Relaxed crystal structures

PtAu2In4Al2 (P-3m1), relaxed in r2SCAN:
{"group": "P-3m1", "cell": {"a": 4.429, "c": 11.31}, "sites": [["Pt", "1a", 0, 0, 0], ["Al", "2d", "1/3", "2/3", 0.0602], ["Au", "2d", "1/3", "2/3", 0.3199], ["In", "2c", 0, 0, 0.2324], ["In", "2d", "2/3", "1/3", 0.421]]}

Pt5In4Al6 (I4/mmm), relaxed in r2SCAN:
{"group": "I4/mmm", "cell": {"a": 4.278, "c": 31.121}, "sites": [["Pt", "2a", 0, 0, 0], ["Pt", "4e", 0, 0, 0.4103], ["Pt", "4e", 0, 0, 0.2061], ["Al", "8g", 0, 0.5, 0.0465], ["In", "8g", 0, 0.5, 0.148], ["Al", "4d", 0, 0.5, 0.25]]}
